Relaxed structures from a DFT study of the aqueous cleavage of the Si-Si bond of SiH(SiH3)2-SiH3 (a cluster model of silicon) by HF with H3O⁺; 3 further explicit waters, its parts already together

They can include metastable forms and fragments. Learned potentials proposed many of the starting structures.

The reactants' complex (1 F, 20 H, 4 O and 4 Si atoms, charge +1, singlet), relaxed in B3LYP-D4 in a continuum of water:
29
pbc="F F F"
Si -1.053 2.605 -0.632
Si -0.4 0.481 -1.385
Si -1.652 -0.125 -3.275
Si 1.883 0.515 -1.923
F -1.852 -1.851 2.142
O 2.008 -1.633 1.054
O -1.371 0.455 2.412
O 1.299 0.746 2.131
O 0.004 -2.999 0.803
H -0.201 3.049 0.503
H -2.472 2.606 -0.189
H -0.907 3.591 -1.736
H -0.641 -0.516 -0.311
H -1.255 -1.473 -3.762
H -3.106 -0.149 -2.963
H -1.424 0.855 -4.37
H 2.371 -0.842 -2.285
H 2.692 1.026 -0.785
H 2.101 1.415 -3.088
H 1.537 1.498 1.564
H 2.64 -2.058 1.656
H 1.782 -0.753 1.46
H 0.922 -2.372 0.921
H -1.627 0.771 3.294
H -1.639 -0.811 2.28
H 1.745 0.916 2.977
H -0.39 0.605 2.334
H -0.249 -2.994 -0.138
H -0.746 -2.56 1.312

The products' complex (1 F, 20 H, 4 O and 4 Si atoms, charge +1, singlet), relaxed in B3LYP-D4 in a continuum of water:
29
pbc="F F F"
Si 1.418 -2.017 1.427
Si 1.05 -2.002 -0.897
Si -0.814 -0.8 -1.69
Si -2.536 -1.854 1.983
F 0.719 -3.585 -1.29
O -0.177 1.937 1.164
O 1.311 2.4 -2.298
O -0.599 3.276 -1.014
O 1.757 0.596 -0.338
H 1.148 -3.372 1.98
H 2.827 -1.656 1.735
H 0.525 -1.05 2.113
H 2.287 -1.727 -1.668
H -1.332 0.137 -0.665
H -1.896 -1.756 -2.045
H -0.458 -0.026 -2.907
H -2.104 -2.424 3.282
H -2.304 -0.389 1.98
H -3.978 -2.131 1.767
H 1.625 1.705 -1.658
H -1.751 -2.479 0.889
H -0.877 1.307 1.407
H 1.189 1.058 0.319
H 2.659 0.642 0.017
H 0.003 2.454 1.966
H 0.229 2.932 -1.63
H -0.519 2.78 -0.126
H 2.03 3.048 -2.37
H -1.435 2.998 -1.431

An intermediate (1 F, 20 H, 4 O and 4 Si atoms, charge +1, singlet), relaxed in B3LYP-D4 in a continuum of water:
29
pbc="F F F"
Si 0.824 -0.97 1.464
Si -1.241 -1.398 0.439
Si -2.799 -2.706 1.605
Si -2.135 0.645 1.604
F -0.646 -2.743 -0.571
O 0.482 2.601 -0.758
O 2.908 1.713 -0.643
O 2.437 -0.379 -2.088
O 0.031 0.593 -2.324
H 1.985 -1.767 0.965
H 1.209 0.463 1.342
H 0.7 -1.25 2.924
H -1.639 -0.678 -0.83
H -4.19 -2.35 1.2
H -2.675 -4.185 1.441
H -2.695 -2.418 3.064
H -1.965 0.787 3.091
H -1.502 1.914 1.083
H -3.601 0.914 1.398
H 0.325 3.502 -1.088
H -0.072 2.497 0.041
H 1.985 2.152 -0.628
H 2.951 -0.468 -2.909
H 3.535 2.321 -1.08
H 2.824 0.868 -1.214
H 2.516 -1.232 -1.626
H 0.933 0.122 -2.294
H 0.137 1.436 -1.756
H -0.621 0.016 -1.849
